Relaxed structures from a DFT study of the aqueous cleavage of the Si-Si bond of Si(SiH3)F2-SiH3 (a cluster model of silicon) by HO2⁻ (keeping its O-O bond); 3 further explicit waters

They can include metastable forms and fragments. Learned potentials proposed many of the starting structures.

The reactants' complex (2 F, 13 H, 5 O and 3 Si atoms, charge -1, singlet), relaxed in B3LYP-D4 in a continuum of water:
23
pbc="F F F"
F 2.931 -0.058 -1.733
Si 2.009 -0.228 -0.37
F 3.205 -0.693 0.661
Si 1.382 1.948 0.22
Si 0.651 -2.088 -0.788
O -1.833 0.197 1.579
O -2.619 -0.987 1.944
O -2.413 0.577 -0.902
O -0.046 0.651 -2.238
O 0.594 -0.589 1.839
H 2.02 2.304 1.518
H 1.864 2.922 -0.798
H -0.083 2.102 0.362
H 1.133 -3.244 0.017
H 0.743 -2.474 -2.223
H -0.769 -1.845 -0.456
H -3.202 -0.649 2.643
H -2.882 1.423 -0.945
H -2.194 0.439 0.092
H 0.963 -0.171 2.631
H -0.143 0.103 -3.03
H -0.933 0.623 -1.791
H -0.378 -0.262 1.77

The products' complex (2 F, 13 H, 5 O and 3 Si atoms, charge -1, singlet), relaxed in B3LYP-D4 in a continuum of water:
23
pbc="F F F"
F 1.599 2.076 -0.132
Si 1.467 0.474 -0.508
F 2.616 0.687 -1.785
Si -0.01 -0.377 -2.142
Si -2.335 2.204 0.141
O 0.146 0.246 0.664
O 0.464 0.616 2.043
O 1.544 -2.937 1.353
O -1.163 -2.072 1.223
O 2.526 -0.479 0.384
H -1.354 -0.811 -1.676
H 0.627 -1.558 -2.795
H -0.22 0.639 -3.212
H -3.467 3.162 0.035
H -2.874 0.859 0.443
H -1.447 2.662 1.238
H -0.03 1.45 2.139
H -1.6 2.195 -1.144
H 0.578 -2.771 1.333
H -0.766 -1.208 0.95
H -1.628 -2.39 0.434
H 3.401 -0.577 -0.018
H 1.926 -2.092 1.031

An intermediate (2 F, 13 H, 5 O and 3 Si atoms, charge -1, singlet), relaxed in B3LYP-D4 in a continuum of water:
23
pbc="F F F"
F -2.12 0.663 -1.43
Si -0.443 0.802 -1.024
F 1.363 0.966 -0.608
Si -0.152 2.847 -2.153
Si 0.151 -1.289 -1.928
O 2.519 0.227 1.631
O 1.324 0.352 2.431
O 0.417 -2.15 2.56
O -0.828 0.83 0.623
O -2.015 -1.477 1.515
H -1.393 3.412 -2.757
H 0.835 2.704 -3.263
H 0.396 3.889 -1.236
H -0.996 -2.115 -2.407
H 1.076 -1.13 -3.089
H 0.882 -2.108 -0.918
H 1.025 -0.601 2.53
H -0.5 -2.015 2.208
H 0.3 -2.487 3.461
H -0.061 0.817 1.233
H 2.181 0.477 0.732
H -1.685 -0.618 1.15
H -2.275 -1.997 0.74

An intermediate (2 F, 13 H, 5 O and 3 Si atoms, charge -1, singlet), relaxed in B3LYP-D4 in a continuum of water:
23
pbc="F F F"
F 3.208 0.339 0.405
Si 1.568 0.244 -0.199
F 1.043 0.953 1.228
Si 2.048 1.796 -1.909
Si 1.833 -2.108 -0.272
O -0.132 -0.026 -0.752
O -0.854 1.209 -1.046
O -1.618 1.822 1.494
O -3.148 -0.367 2.148
O -2.142 -1.689 -0.005
H 1.835 3.204 -1.462
H 1.242 1.6 -3.146
H 3.48 1.71 -2.32
H 2.888 -2.45 -1.269
H 2.318 -2.61 1.046
H 0.629 -2.909 -0.628
H -1.214 1.466 -0.153
H -0.721 1.567 1.77
H -2.195 1.074 1.785
H -4.095 -0.226 1.997
H -2.841 -0.913 1.379
H -1.762 -2.561 0.178
H -1.37 -1.125 -0.272

A reactant or product on its own (2 F, 4 H, 2 O and 2 Si atoms, singlet), relaxed in B3LYP-D4 in a continuum of water:
10
pbc="F F F"
O 2.093 1.655 0.714
O 1.451 0.384 0.412
Si -0.134 0.596 -0.037
F -0.913 1.345 1.153
F -0.185 1.662 -1.239
Si -1.025 -1.494 -0.586
H 2.315 1.536 1.658
H -2.479 -1.309 -0.8
H -0.358 -1.962 -1.822
H -0.766 -2.413 0.547
